Relaxed structures from a DFT study of the Si vacancy at the Si core of the basal 30° Shockley partial in SiC (P63mc)

They can include metastable forms and reference structures, such as a clean host or a free molecule. Learned potentials proposed many of the starting structures, and made any amorphous part.

The defect in the perfect supercell (C448Si447, charge +1, net moment 1 μB), relaxed in r2SCAN:
895
Lattice="18.6574 -20.1532 -1.5388 18.6574 20.1532 1.5388 0 0 12.3107" pbc="T T T"
Si 17.779 -17.656 -0.013
C 17.773 -15.759 -0.007
Si 15.996 -15.125 -0.003
Si 21.323 -15.123 -0.008
C 15.994 -13.236 -0.003
C 21.322 -13.234 -0.004
Si 14.217 -12.6 -0.002
Si 19.546 -12.602 -0.004
Si 24.876 -12.598 -0.002
C 14.215 -10.706 -0.002
C 19.545 -10.707 -0.002
C 24.876 -10.703 0
Si 10.66 -10.078 -0.001
Si 15.992 -10.081 -0.002
Si 21.322 -10.081 -0.002
Si 26.653 -10.079 0.001
C 10.658 -8.189 -0.002
C 15.991 -8.192 -0.002
C 21.322 -8.192 0
C 26.653 -8.19 0.004
Si 7.103 -7.553 0
Si 12.436 -7.559 -0.002
Si 17.768 -7.56 -0.001
Si 23.098 -7.559 0.001
Si 28.429 -7.559 0.006
C 7.095 -5.658 -0.002
C 12.434 -5.664 -0.002
C 17.767 -5.665 -0.001
C 23.099 -5.664 0.003
C 28.432 -5.663 0.009
Si 5.32 -5.029 -0.007
Si 10.657 -5.039 -0.003
Si 15.99 -5.041 -0.002
Si 21.322 -5.04 0.001
Si 26.653 -5.04 0.006
Si 31.988 -5.041 0.015
C 10.655 -3.15 -0.005
C 15.99 -3.152 -0.002
C 21.323 -3.151 0.001
C 26.657 -3.151 0.006
C 32.006 -3.152 0.02
C 5.319 -3.144 -0.013
Si 3.549 -2.499 -0.038
Si 8.879 -2.518 -0.007
Si 14.213 -2.52 -0.003
Si 19.545 -2.52 0
Si 24.878 -2.519 0.004
Si 30.217 -2.519 0.012
C 3.571 -0.617 -0.034
C 8.883 -0.624 -0.009
C 14.214 -0.625 -0.003
C 19.546 -0.625 0
C 24.879 -0.624 0.003
C 30.215 -0.626 0.006
C 35.552 -0.619 0.002
Si 15.992 -0.001 -0.001
Si 21.323 -0.001 0.001
Si 26.655 -0.001 0.004
Si 31.989 -0.002 0.005
C 0.939 -0.824 1.449
C 18.676 -18.334 1.503
Si 20.438 -17.655 1.52
C 15.106 -15.75 1.535
C 20.434 -15.758 1.529
Si 18.661 -15.127 1.529
C 13.328 -13.232 1.537
C 18.658 -13.238 1.534
C 23.987 -13.232 1.535
Si 16.882 -12.603 1.535
Si 22.211 -12.6 1.535
C 11.549 -10.703 1.538
C 16.88 -10.708 1.537
C 22.211 -10.706 1.537
Si 13.327 -10.08 1.537
Si 18.657 -10.082 1.536
Si 23.987 -10.079 1.538
C 7.99 -8.184 1.538
C 13.325 -8.191 1.537
C 18.656 -8.193 1.538
C 23.988 -8.191 1.54
C 29.319 -8.189 1.545
Si 9.769 -7.556 1.537
Si 15.102 -7.56 1.537
Si 20.433 -7.56 1.539
Si 25.764 -7.559 1.542
C 9.764 -5.661 1.535
C 15.101 -5.665 1.537
C 20.433 -5.665 1.54
C 25.765 -5.664 1.544
Si 7.988 -5.035 1.534
Si 13.324 -5.04 1.536
Si 18.656 -5.041 1.538
Si 23.987 -5.04 1.542
Si 29.318 -5.041 1.548
C 13.323 -3.151 1.536
C 18.657 -3.152 1.539
C 23.99 -3.151 1.542
C 29.325 -3.152 1.547
C 7.982 -3.147 1.531
Si 6.205 -2.513 1.524
Si 11.546 -2.519 1.534
Si 16.879 -2.52 1.538
Si 22.211 -2.52 1.54
Si 27.544 -2.52 1.544
C 6.217 -0.622 1.525
C 11.548 -0.625 1.534
C 16.88 -0.625 1.538
C 22.212 -0.624 1.54
C 27.546 -0.625 1.543
C 32.885 -0.63 1.546
Si 2.678 -0.023 1.502
Si 7.997 0.001 1.53
Si 13.327 -0.001 1.536
Si 18.658 -0.001 1.539
Si 23.989 0 1.541
Si 29.321 -0.001 1.543
Si 34.659 -0.013 1.534
C 2.661 1.866 1.52
C 7.996 1.888 1.532
C 13.327 1.888 1.537
C 18.658 1.889 1.54
C 23.989 1.889 1.541
C 29.322 1.886 1.541
C 34.658 1.871 1.541
Si 4.443 2.511 1.526
Si 9.774 2.519 1.535
Si 15.104 2.519 1.539
Si 20.435 2.52 1.541
Si 25.765 2.52 1.541
Si 31.097 2.517 1.54
C 4.44 4.405 1.531
C 9.773 4.414 1.537
C 15.104 4.415 1.541
C 20.434 4.416 1.541
C 25.765 4.415 1.54
C 31.097 4.41 1.538
Si 7.997 5.038 1.536
Si 13.327 5.038 1.54
Si 18.657 5.039 1.542
Si 23.988 5.04 1.541
Si 29.319 5.037 1.539
C 7.996 6.926 1.538
C 13.328 6.929 1.542
C 18.657 6.931 1.544
C 23.987 6.93 1.541
C 29.319 6.925 1.539
Si 11.55 7.557 1.54
Si 16.881 7.559 1.544
Si 22.21 7.562 1.543
Si 27.541 7.558 1.54
C 11.551 9.453 1.543
C 16.881 9.458 1.547
C 22.208 9.461 1.545
C 27.54 9.454 1.539
Si 13.327 10.076 1.545
Si 18.656 10.082 1.549
Si 23.985 10.084 1.543
C 13.33 11.967 1.549
C 23.979 11.978 1.544
Si 20.434 12.606 1.542
C 20.437 14.499 1.534
C 31.098 -5.663 1.551
Si 32.886 -2.517 1.56
C 18.658 11.98 1.556
Si 15.104 12.598 1.55
C 15.111 14.494 1.558
Si 18.699 15.176 1.579
Si 16.956 17.657 1.588
C 18.803 17.102 1.655
C 19.762 17.785 2.704
C 5.274 -3.139 3.046
Si 3.482 -2.495 3.026
C 21.152 17.104 3.003
Si 17.781 -17.668 3.053
C 17.776 -15.767 3.062
Si 15.997 -15.128 3.071
Si 21.322 -15.124 3.069
C 15.995 -13.238 3.074
C 21.322 -13.235 3.072
Si 14.217 -12.601 3.076
Si 19.546 -12.603 3.072
Si 24.876 -12.598 3.074
C 14.216 -10.706 3.076
C 19.545 -10.708 3.075
C 24.876 -10.703 3.077
Si 10.661 -10.078 3.076
Si 15.992 -10.081 3.075
Si 21.322 -10.081 3.075
Si 26.653 -10.079 3.079
C 10.658 -8.188 3.075
C 15.991 -8.193 3.076
C 21.322 -8.192 3.077
C 26.653 -8.19 3.081
Si 7.1 -7.551 3.074
Si 12.436 -7.559 3.075
Si 17.768 -7.56 3.076
Si 23.099 -7.559 3.079
Si 28.429 -7.559 3.084
C 7.088 -5.654 3.07
C 12.433 -5.663 3.075
C 17.767 -5.665 3.077
C 23.1 -5.664 3.08
C 28.432 -5.663 3.086
Si 5.31 -5.025 3.067
Si 10.656 -5.038 3.073
Si 15.99 -5.041 3.076
Si 21.322 -5.04 3.079
Si 26.653 -5.04 3.083
Si 31.98 -5.043 3.091
C 15.99 -3.152 3.076
C 21.323 -3.151 3.079
C 26.657 -3.151 3.083
C 31.994 -3.154 3.09
C 10.654 -3.15 3.072
Si 8.877 -2.518 3.068
Si 14.213 -2.52 3.075
Si 19.546 -2.52 3.078
Si 24.878 -2.52 3.081
Si 30.209 -2.52 3.086
C 35.561 -0.672 3.08
C 3.548 -0.618 3.058
C 8.882 -0.624 3.069
C 14.214 -0.625 3.075
C 19.546 -0.625 3.078
C 24.879 -0.624 3.08
C 30.214 -0.627 3.082
Si 5.331 0 3.063
Si 10.661 -0.001 3.072
Si 15.992 -0.001 3.077
Si 21.323 -0.001 3.079
Si 26.655 -0.001 3.081
Si 31.988 -0.002 3.082
C 5.329 1.885 3.067
C 10.661 1.888 3.074
C 15.992 1.889 3.078
C 21.323 1.889 3.079
C 26.655 1.888 3.08
C 31.988 1.883 3.078
Si 7.108 2.519 3.07
Si 12.439 2.519 3.076
Si 17.769 2.519 3.079
Si 23.1 2.52 3.08
Si 28.431 2.519 3.08
Si 33.764 2.51 3.074
C 7.107 4.412 3.073
C 12.438 4.414 3.078
C 17.769 4.416 3.08
C 23.1 4.416 3.08
C 28.431 4.413 3.078
Si 5.33 5.033 3.071
Si 10.662 5.037 3.076
Si 15.992 5.038 3.08
Si 21.323 5.039 3.08
Si 26.653 5.039 3.079
Si 31.985 5.034 3.076
C 10.662 6.927 3.078
C 15.993 6.929 3.082
C 21.322 6.931 3.081
C 26.652 6.928 3.078
Si 8.884 7.557 3.077
Si 14.216 7.558 3.081
Si 19.546 7.56 3.082
Si 24.876 7.561 3.079
Si 30.208 7.556 3.077
C 8.885 9.451 3.079
C 14.217 9.457 3.084
C 19.544 9.459 3.086
C 24.873 9.458 3.079
Si 10.661 10.075 3.081
Si 15.993 10.079 3.086
Si 21.32 10.083 3.084
Si 26.652 10.079 3.078
C 15.997 11.977 3.091
C 21.312 11.981 3.085
Si 12.437 12.594 3.087
Si 17.773 12.603 3.095
Si 23.084 12.62 3.078
C 17.779 14.536 3.107
C 23.059 14.532 3.073
Si 15.989 15.11 3.095
Si 21.273 15.177 3.057
C 16.041 16.993 3.109
C 18.662 -18.284 4.6
Si 20.436 -17.641 4.604
C 15.108 -15.749 4.61
C 20.435 -15.749 4.608
Si 18.659 -15.127 4.605
C 13.328 -13.232 4.615
C 18.657 -13.238 4.609
C 23.988 -13.23 4.612
Si 16.881 -12.602 4.613
Si 22.211 -12.6 4.611
C 11.549 -10.703 4.615
C 16.88 -10.707 4.614
C 22.211 -10.705 4.614
Si 13.326 -10.08 4.614
Si 18.657 -10.082 4.614
Si 23.987 -10.079 4.615
C 7.99 -8.185 4.613
C 13.325 -8.191 4.614
C 18.656 -8.193 4.615
C 23.988 -8.19 4.618
C 29.319 -8.189 4.623
Si 9.769 -7.556 4.613
Si 15.102 -7.56 4.614
Si 20.433 -7.56 4.616
Si 25.764 -7.559 4.62
C 9.763 -5.661 4.611
C 15.101 -5.665 4.615
C 20.434 -5.665 4.617
C 25.766 -5.664 4.622
C 31.097 -5.664 4.63
Si 7.985 -5.036 4.608
Si 13.324 -5.04 4.613
Si 18.656 -5.041 4.616
Si 23.988 -5.04 4.62
Si 29.317 -5.04 4.626
C 13.323 -3.151 4.613
C 18.657 -3.152 4.616
C 23.99 -3.151 4.62
C 29.324 -3.151 4.625
C 7.974 -3.148 4.601
Si 6.193 -2.515 4.592
Si 11.546 -2.519 4.61
Si 16.88 -2.52 4.615
Si 22.212 -2.52 4.618
Si 27.543 -2.52 4.622
Si 32.861 -2.52 4.633
C 0.878 -0.672 4.592
C 6.213 -0.624 4.601
C 11.548 -0.625 4.611
C 16.881 -0.625 4.615
C 22.213 -0.624 4.618
C 27.546 -0.625 4.62
C 32.881 -0.632 4.62
Si 2.668 -0.012 4.596
Si 7.995 -0.001 4.606
Si 13.327 -0.001 4.613
Si 18.658 -0.001 4.617
Si 23.989 -0.001 4.619
Si 29.32 -0.001 4.621
Si 34.657 -0.015 4.624
C 2.659 1.873 4.604
C 7.994 1.887 4.609
C 13.327 1.888 4.615
C 18.658 1.889 4.618
C 23.989 1.889 4.619
C 29.322 1.886 4.618
C 34.658 1.868 4.607
Si 4.442 2.513 4.606
Si 9.773 2.519 4.612
Si 15.104 2.519 4.616
Si 20.435 2.52 4.618
Si 25.765 2.52 4.619
Si 31.097 2.517 4.617
C 4.44 4.406 4.61
C 9.772 4.413 4.614
C 15.104 4.415 4.618
C 20.434 4.416 4.619
C 25.765 4.415 4.618
C 31.097 4.41 4.615
Si 7.996 5.037 4.613
Si 13.327 5.037 4.617
Si 18.658 5.038 4.619
Si 23.988 5.039 4.618
Si 29.319 5.037 4.617
C 7.996 6.925 4.615
C 13.327 6.928 4.619
C 18.657 6.93 4.621
C 23.987 6.93 4.618
C 29.319 6.925 4.616
Si 11.549 7.557 4.618
Si 16.88 7.557 4.621
Si 22.21 7.561 4.619
Si 27.542 7.558 4.617
C 11.55 9.452 4.62
C 16.88 9.456 4.625
C 22.208 9.46 4.62
C 27.54 9.454 4.616
Si 13.325 10.074 4.623
Si 18.655 10.074 4.625
Si 23.985 10.084 4.615
C 13.326 11.965 4.626
C 18.652 11.973 4.631
C 23.978 11.978 4.612
Si 15.099 12.593 4.63
Si 20.423 12.604 4.62
C 15.105 14.49 4.634
C 20.408 14.537 4.618
Si 18.688 20.059 4.561
Si 18.626 15.077 4.675
Si 16.851 17.606 4.675
Si 17.771 -17.64 6.143
C 17.771 -15.748 6.145
Si 15.994 -15.121 6.15
Si 21.324 -15.118 6.147
C 21.322 -13.231 6.15
Si 19.545 -12.602 6.15
C 7.099 -5.66 6.149
Si 5.324 -5.039 6.148
Si 10.656 -5.039 6.15
C 10.652 -3.15 6.147
C 5.31 -3.15 6.133
Si 3.538 -2.515 6.14
Si 8.875 -2.519 6.142
C 3.548 -0.628 6.136
C 8.881 -0.625 6.144
Si 5.331 0 6.141
Si 10.661 -0.001 6.149
C 5.329 1.885 6.145
Si 7.108 2.519 6.148
Si 5.331 5.035 6.149
C 23.086 14.496 6.149
C 21.277 16.994 6.119
C 15.992 -13.234 6.152
Si 14.215 -12.599 6.153
Si 24.876 -12.597 6.152
C 14.214 -10.705 6.154
C 19.545 -10.707 6.152
C 24.876 -10.703 6.154
Si 10.66 -10.078 6.154
Si 15.992 -10.081 6.153
Si 21.322 -10.081 6.153
Si 26.653 -10.078 6.157
C 10.657 -8.188 6.152
C 15.991 -8.192 6.153
C 21.322 -8.192 6.155
C 26.654 -8.189 6.159
Si 7.104 -7.556 6.152
Si 12.436 -7.559 6.152
Si 17.768 -7.56 6.154
Si 23.099 -7.559 6.157
Si 28.429 -7.558 6.162
C 12.433 -5.664 6.152
C 17.767 -5.665 6.155
C 23.1 -5.664 6.158
C 28.433 -5.663 6.165
Si 15.99 -5.041 6.154
Si 21.322 -5.041 6.156
Si 26.654 -5.04 6.162
Si 31.978 -5.043 6.173
C 15.99 -3.152 6.154
C 21.323 -3.151 6.157
C 26.658 -3.151 6.162
C 31.987 -3.153 6.173
Si 14.213 -2.52 6.152
Si 19.546 -2.52 6.156
Si 24.878 -2.52 6.159
Si 30.206 -2.52 6.166
C 14.214 -0.625 6.152
C 19.547 -0.625 6.156
C 24.879 -0.624 6.158
C 30.212 -0.626 6.16
C 35.536 -0.638 6.162
Si 15.992 -0.001 6.154
Si 21.323 -0.001 6.157
Si 26.655 -0.001 6.159
Si 31.986 -0.002 6.161
C 10.661 1.887 6.151
C 15.992 1.888 6.155
C 21.323 1.889 6.157
C 26.655 1.888 6.158
C 31.989 1.883 6.155
Si 12.439 2.519 6.153
Si 17.769 2.519 6.157
Si 23.1 2.52 6.157
Si 28.431 2.519 6.157
Si 33.766 2.511 6.151
C 7.107 4.412 6.151
C 12.438 4.414 6.155
C 17.769 4.416 6.158
C 23.1 4.416 6.157
C 28.431 4.413 6.156
Si 10.662 5.037 6.154
Si 15.992 5.037 6.157
Si 21.323 5.039 6.157
Si 26.653 5.039 6.156
Si 31.986 5.034 6.153
C 10.661 6.926 6.156
C 15.992 6.928 6.16
C 21.322 6.93 6.158
C 26.653 6.928 6.156
Si 8.884 7.557 6.154
Si 14.214 7.556 6.159
Si 19.545 7.558 6.16
Si 24.876 7.561 6.156
Si 30.208 7.556 6.154
C 8.884 9.451 6.157
C 14.214 9.453 6.162
C 19.543 9.457 6.163
C 24.873 9.458 6.154
Si 10.66 10.074 6.159
Si 15.989 10.072 6.165
Si 21.319 10.08 6.158
Si 26.651 10.079 6.154
C 15.988 11.966 6.169
C 21.315 11.979 6.156
Si 12.436 12.593 6.166
Si 17.762 12.58 6.174
Si 23.096 12.601 6.154
C 17.752 14.489 6.194
Si 15.97 15.097 6.186
Si 21.317 15.111 6.16
C 15.988 16.984 6.194
Si 19.517 17.607 6.206
C 18.661 -18.268 7.68
Si 20.438 -17.632 7.681
C 15.107 -15.744 7.691
C 20.436 -15.742 7.685
Si 18.659 -15.121 7.687
C 13.327 -13.23 7.693
C 18.657 -13.234 7.689
C 23.988 -13.228 7.69
Si 16.88 -12.601 7.691
Si 22.211 -12.598 7.69
C 11.548 -10.702 7.693
C 16.88 -10.706 7.692
C 22.21 -10.704 7.692
Si 13.326 -10.079 7.692
Si 18.657 -10.081 7.691
Si 23.987 -10.079 7.693
C 7.992 -8.187 7.692
C 13.324 -8.191 7.692
C 18.656 -8.193 7.693
C 23.988 -8.19 7.696
C 29.319 -8.189 7.702
Si 9.77 -7.557 7.691
Si 15.102 -7.56 7.692
Si 20.433 -7.56 7.694
Si 25.764 -7.559 7.698
C 9.767 -5.663 7.689
C 15.1 -5.665 7.692
C 20.433 -5.665 7.695
C 25.766 -5.663 7.7
C 31.098 -5.663 7.712
Si 7.992 -5.039 7.687
Si 13.323 -5.04 7.691
Si 18.656 -5.041 7.694
Si 23.988 -5.04 7.697
Si 29.319 -5.04 7.706
C 7.988 -3.15 7.681
C 13.322 -3.151 7.69
C 18.657 -3.152 7.694
C 23.99 -3.151 7.698
C 29.326 -3.151 7.707
Si 6.214 -2.517 7.676
Si 11.545 -2.52 7.687
Si 16.879 -2.521 7.693
Si 22.212 -2.52 7.696
Si 27.545 -2.519 7.702
Si 32.872 -2.52 7.714
C 0.89 -0.63 7.677
C 6.217 -0.625 7.678
C 11.548 -0.625 7.688
C 16.88 -0.625 7.693
C 22.213 -0.624 7.696
C 27.546 -0.625 7.698
C 32.875 -0.628 7.701
Si 2.667 0.002 7.678
Si 7.997 0 7.683
Si 13.326 -0.002 7.691
Si 18.658 -0.001 7.694
Si 23.989 -0.001 7.697
Si 29.321 -0.001 7.7
Si 34.648 -0.002 7.701
C 2.667 1.885 7.681
C 7.996 1.888 7.686
C 13.326 1.888 7.692
C 18.658 1.889 7.695
C 23.989 1.889 7.696
C 29.323 1.886 7.696
C 34.653 1.882 7.691
Si 4.445 2.519 7.684
Si 9.774 2.519 7.689
Si 15.104 2.519 7.694
Si 20.435 2.52 7.696
Si 25.766 2.52 7.696
Si 31.098 2.517 7.695
C 4.443 4.412 7.688
C 9.773 4.413 7.692
C 15.104 4.415 7.696
C 20.435 4.416 7.696
C 25.765 4.415 7.696
C 31.098 4.411 7.693
Si 7.997 5.037 7.69
Si 13.327 5.037 7.695
Si 18.658 5.038 7.697
Si 23.988 5.039 7.696
Si 29.32 5.037 7.694
C 7.996 6.926 7.692
C 13.327 6.927 7.697
C 18.657 6.93 7.699
C 23.987 6.93 7.695
C 29.319 6.925 7.694
Si 11.549 7.556 7.696
Si 16.88 7.557 7.7
Si 22.21 7.56 7.696
Si 27.541 7.558 7.694
C 11.549 9.451 7.698
C 16.879 9.454 7.703
C 22.207 9.459 7.696
C 27.539 9.454 7.693
Si 13.324 10.073 7.701
Si 18.655 10.073 7.704
Si 23.986 10.078 7.695
C 13.324 11.963 7.705
C 18.654 11.967 7.709
C 23.982 11.969 7.692
Si 15.098 12.589 7.713
Si 20.432 12.594 7.702
C 15.098 14.485 7.721
C 20.427 14.491 7.697
Si 18.652 15.098 7.731
C 18.636 16.984 7.717
Si 16.866 17.628 7.731
Si 18.65 20.139 7.684
Si 17.775 -17.644 9.225
C 17.773 -15.75 9.228
Si 15.995 -15.122 9.23
Si 21.325 -15.118 9.225
C 15.993 -13.234 9.23
C 21.323 -13.231 9.228
Si 14.216 -12.599 9.231
Si 19.545 -12.601 9.229
Si 24.876 -12.597 9.231
C 14.214 -10.705 9.231
C 19.545 -10.706 9.23
C 24.876 -10.703 9.233
Si 10.66 -10.078 9.232
Si 15.991 -10.081 9.231
Si 21.322 -10.08 9.231
Si 26.653 -10.078 9.235
C 10.658 -8.189 9.231
C 15.991 -8.192 9.231
C 21.322 -8.192 9.233
C 26.654 -8.189 9.237
Si 7.106 -7.556 9.231
Si 12.436 -7.559 9.231
Si 17.768 -7.56 9.232
Si 23.099 -7.559 9.234
Si 28.429 -7.558 9.24
C 7.104 -5.662 9.228
C 12.434 -5.664 9.23
C 17.767 -5.665 9.232
C 23.1 -5.664 9.236
C 28.432 -5.663 9.243
Si 5.332 -5.037 9.226
Si 10.657 -5.04 9.229
Si 15.99 -5.041 9.231
Si 21.322 -5.04 9.234
Si 26.654 -5.04 9.24
C 10.656 -3.151 9.226
C 15.989 -3.152 9.231
C 21.323 -3.151 9.234
C 26.658 -3.151 9.24
C 5.331 -3.149 9.216
Si 3.563 -2.515 9.211
Si 8.88 -2.519 9.223
Si 14.212 -2.52 9.23
Si 19.545 -2.52 9.233
Si 24.878 -2.519 9.237
Si 30.215 -2.519 9.248
C 3.558 -0.623 9.211
C 8.884 -0.625 9.222
C 14.214 -0.625 9.23
C 19.546 -0.625 9.233
C 24.879 -0.624 9.236
C 30.213 -0.626 9.24
C 35.544 -0.625 9.235
Si 0.004 0.003 9.216
Si 5.336 0.003 9.217
Si 10.662 -0.001 9.226
Si 15.992 -0.001 9.232
Si 21.323 -0.001 9.234
Si 26.655 -0.001 9.237
Si 31.987 -0.002 9.24
C 5.333 1.889 9.222
C 10.662 1.888 9.229
C 15.992 1.888 9.233
C 21.324 1.889 9.235
C 26.656 1.888 9.236
C 31.989 1.885 9.235
Si 7.111 2.52 9.225
Si 12.439 2.519 9.231
Si 17.769 2.519 9.234
Si 23.1 2.52 9.235
Si 28.432 2.519 9.235
Si 33.764 2.517 9.231
C 7.109 4.414 9.229
C 12.438 4.414 9.233
C 17.769 4.416 9.236
C 23.1 4.416 9.235
C 28.432 4.413 9.234
Si 5.333 5.038 9.227
Si 10.662 5.037 9.232
Si 15.992 5.037 9.236
Si 21.323 5.039 9.235
Si 26.654 5.038 9.234
Si 31.986 5.035 9.232
C 10.661 6.926 9.234
C 15.992 6.928 9.238
C 21.322 6.931 9.236
C 26.653 6.928 9.233
Si 8.884 7.557 9.232
Si 14.215 7.557 9.237
Si 19.545 7.559 9.239
Si 24.876 7.559 9.234
Si 30.207 7.556 9.232
C 8.884 9.452 9.235
C 14.214 9.453 9.24
C 19.544 9.458 9.243
C 24.874 9.455 9.234
Si 10.66 10.075 9.237
Si 15.99 10.074 9.243
Si 21.321 10.077 9.238
Si 26.652 10.077 9.232
C 15.99 11.965 9.248
C 21.32 11.968 9.238
Si 12.437 12.594 9.245
Si 23.098 12.596 9.233
C 23.096 14.492 9.228
Si 21.323 15.113 9.233
C 21.318 17.002 9.217
Si 19.552 17.637 9.245
Si 31.988 -5.039 9.252
C 32 -3.15 9.258
Si 17.765 12.593 9.252
C 17.765 14.488 9.262
Si 15.989 15.111 9.258
C 15.991 16.999 9.263
C 0.903 -0.618 10.739
Si 2.676 0.01 10.748
C 18.671 -18.288 10.765
Si 20.44 -17.64 10.757
C 15.107 -15.748 10.77
C 20.436 -15.747 10.763
Si 18.66 -15.123 10.766
C 13.328 -13.231 10.771
C 18.657 -13.235 10.768
C 23.988 -13.23 10.769
Si 16.881 -12.601 10.769
Si 22.211 -12.599 10.768
C 11.549 -10.702 10.771
C 16.88 -10.707 10.77
C 22.211 -10.705 10.77
Si 13.326 -10.08 10.77
Si 18.657 -10.081 10.77
Si 23.987 -10.079 10.771
C 7.991 -8.186 10.772
C 13.324 -8.191 10.77
C 18.656 -8.192 10.771
C 23.988 -8.19 10.773
C 29.32 -8.188 10.779
Si 9.77 -7.557 10.77
Si 15.102 -7.56 10.77
Si 20.433 -7.56 10.771
Si 25.764 -7.559 10.775
C 9.767 -5.662 10.769
C 15.101 -5.665 10.77
C 20.433 -5.665 10.773
C 25.765 -5.664 10.777
C 31.1 -5.662 10.788
Si 7.991 -5.038 10.768
Si 13.323 -5.04 10.769
Si 18.656 -5.041 10.771
Si 23.987 -5.04 10.775
Si 29.32 -5.04 10.783
C 13.323 -3.151 10.769
C 18.656 -3.152 10.772
C 23.99 -3.151 10.775
C 29.328 -3.151 10.784
C 7.99 -3.15 10.763
Si 6.218 -2.515 10.757
Si 11.546 -2.52 10.767
Si 16.879 -2.52 10.771
Si 22.211 -2.52 10.774
Si 27.546 -2.519 10.78
Si 32.899 -2.516 10.797
C 6.224 -0.623 10.755
C 11.548 -0.625 10.766
C 16.88 -0.625 10.771
C 22.213 -0.624 10.773
C 27.546 -0.625 10.777
C 32.882 -0.626 10.779
Si 8 0.001 10.761
Si 13.326 -0.001 10.769
Si 18.658 -0.001 10.772
Si 23.989 0 10.774
Si 29.322 -0.001 10.777
Si 34.655 -0.001 10.774
C 2.671 1.891 10.755
C 7.998 1.889 10.764
C 13.327 1.888 10.77
C 18.658 1.889 10.773
C 23.989 1.889 10.774
C 29.322 1.887 10.775
C 34.655 1.883 10.77
Si 4.448 2.522 10.76
Si 9.775 2.52 10.767
Si 15.104 2.519 10.772
Si 20.435 2.52 10.774
Si 25.766 2.52 10.774
Si 31.098 2.518 10.773
C 4.444 4.414 10.764
C 9.774 4.414 10.77
C 15.104 4.415 10.774
C 20.435 4.417 10.774
C 25.765 4.415 10.773
C 31.098 4.411 10.771
Si 7.997 5.038 10.768
Si 13.327 5.038 10.773
Si 18.658 5.039 10.775
Si 23.988 5.039 10.774
Si 29.32 5.037 10.772
C 7.996 6.926 10.771
C 13.327 6.928 10.775
C 18.657 6.93 10.777
C 23.988 6.93 10.774
C 29.319 6.926 10.772
Si 11.55 7.557 10.774
Si 16.88 7.558 10.777
Si 22.211 7.56 10.775
Si 27.541 7.558 10.772
C 11.551 9.453 10.776
C 16.88 9.456 10.781
C 22.209 9.457 10.777
C 27.539 9.454 10.772
Si 13.326 10.076 10.779
Si 18.655 10.08 10.784
Si 23.987 10.078 10.774
C 13.329 11.967 10.783
C 18.655 11.975 10.79
C 23.985 11.968 10.772
Si 15.104 12.598 10.789
Si 20.434 12.598 10.777
C 15.111 14.495 10.799
C 20.434 14.494 10.772
Si 18.663 15.12 10.793
C 18.664 17.006 10.783
Si 16.891 17.637 10.795
Si 0.021 -0.024 12.283
Si 5.342 0.005 12.291
Si 10.662 -0.001 12.305
C 5.335 1.889 12.298
C 10.661 1.888 12.307
C 15.992 1.888 12.311
C 21.323 1.889 12.312
C 26.655 1.888 12.313
C 31.989 1.884 12.313
Si 7.112 2.521 12.303
Si 12.439 2.519 12.309
Si 17.769 2.519 12.312
Si 23.1 2.52 12.313
Si 28.431 2.519 12.313
Si 33.765 2.512 12.31
C 7.109 4.414 12.306
C 12.439 4.415 12.311
C 17.769 4.416 12.313
C 23.1 4.416 12.313
C 28.431 4.413 12.311
Si 5.332 5.036 12.305
Si 10.662 5.038 12.31
Si 15.992 5.038 12.313
Si 21.323 5.04 12.313
Si 26.653 5.039 12.312
Si 31.986 5.034 12.31
C 10.662 6.927 12.312
C 15.993 6.929 12.315
C 21.322 6.931 12.314
C 26.652 6.928 12.312
Si 8.885 7.557 12.31
Si 14.216 7.559 12.314
Si 19.545 7.561 12.316
Si 24.876 7.561 12.313
Si 30.207 7.556 12.31
C 8.885 9.452 12.312
C 14.218 9.457 12.317
C 19.544 9.46 12.32
C 24.873 9.458 12.314
Si 10.661 10.075 12.315
Si 15.994 10.081 12.319
Si 21.321 10.08 12.316
Si 26.652 10.078 12.311
C 15.999 11.976 12.325
C 21.32 11.972 12.316
Si 12.438 12.595 12.321
Si 17.775 12.617 12.334
Si 23.098 12.6 12.31
C 23.098 14.495 12.304
Si 16.006 15.125 12.337
Si 21.329 15.12 12.301
C 21.335 17.007 12.282
Si 19.578 17.654 12.304
C 17.788 14.53 12.353
C 16.04 17.011 12.357
